Relaxed structures from a DFT study of perovskite SrTiO3 with 1 Ge for Ti in 8 formula units; stress-free

They can include metastable forms, forms that only their symmetry keeps from distorting, and reference structures, such as a clean host or a free molecule. Many lattices were held, and may come from another functional. Learned potentials proposed many of the starting structures, and made any amorphous part.

A crystal, started in the perovskite structure (GeSr8Ti7O24), relaxed in PBEsol with the lattice free:
{"group": "R3", "cell": {"a": 10.978, "c": 13.418}, "sites": [["Ge", "3a", 0, 0, 0.7481], ["O", "9b", 0.0022, 0.2626, 0.995], ["O", "9b", 0.0025, 0.2397, 0.4954], ["O", "9b", 0.0685, 0.1667, 0.1638], ["O", "9b", 0.0733, 0.6688, 0.1667], ["O", "9b", 0.0739, 0.9098, 0.6658], ["O", "9b", 0.0957, 0.6691, 0.6663], ["O", "9b", 0.1643, 0.0739, 0.8298], ["O", "9b", 0.1667, 0.0981, 0.3308], ["Sr", "3a", 0, 0, 0.4987], ["Sr", "3a", 0, 0, 0.9983], ["Sr", "9b", 0.0019, 0.5013, 0.4985], ["Sr", "9b", 0.1675, 0.3352, 0.332], ["Ti", "3a", 0, 0, 0.2492], ["Ti", "9b", 0.0002, 0.5, 0.7491], ["Ti", "9b", 0.1668, 0.3338, 0.582]]}

A crystal, started in the perovskite structure (GeSr8Ti7O24), relaxed in r2SCAN+rVV10 with the lattice free:
{"group": "R-3", "cell": {"a": 10.988, "c": 13.446}, "sites": [["Ge", "3a", 0, 0, 0], ["O", "18f", 0.0015, 0.258, 0.2481], ["O", "18f", 0.002, 0.2437, 0.7485], ["O", "18f", 0.0734, 0.1668, 0.4165], ["O", "18f", 0.077, 0.9132, 0.9181], ["Sr", "6c", 0, 0, 0.2493], ["Sr", "18f", 0.0017, 0.5009, 0.7498], ["Ti", "3b", 0, 0, 0.5], ["Ti", "9d", 0, 0.5, 0.5], ["Ti", "9e", 0, 0.5, 0]]}

A crystal, started in the perovskite structure (GeSr8Ti7O24), relaxed in LDA with the lattice free:
{"group": "R-3", "cell": {"a": 10.881, "c": 13.287}, "sites": [["Ge", "3a", 0, 0, 0], ["O", "18f", 0.0027, 0.264, 0.2469], ["O", "18f", 0.0029, 0.2388, 0.7474], ["O", "18f", 0.0665, 0.1666, 0.4165], ["O", "18f", 0.0734, 0.9092, 0.918], ["Sr", "6c", 0, 0, 0.2501], ["Sr", "18f", 0.0022, 0.5014, 0.75], ["Ti", "3b", 0, 0, 0.5], ["Ti", "9d", 0, 0.5, 0.5], ["Ti", "9e", 0, 0.5, 0]]}
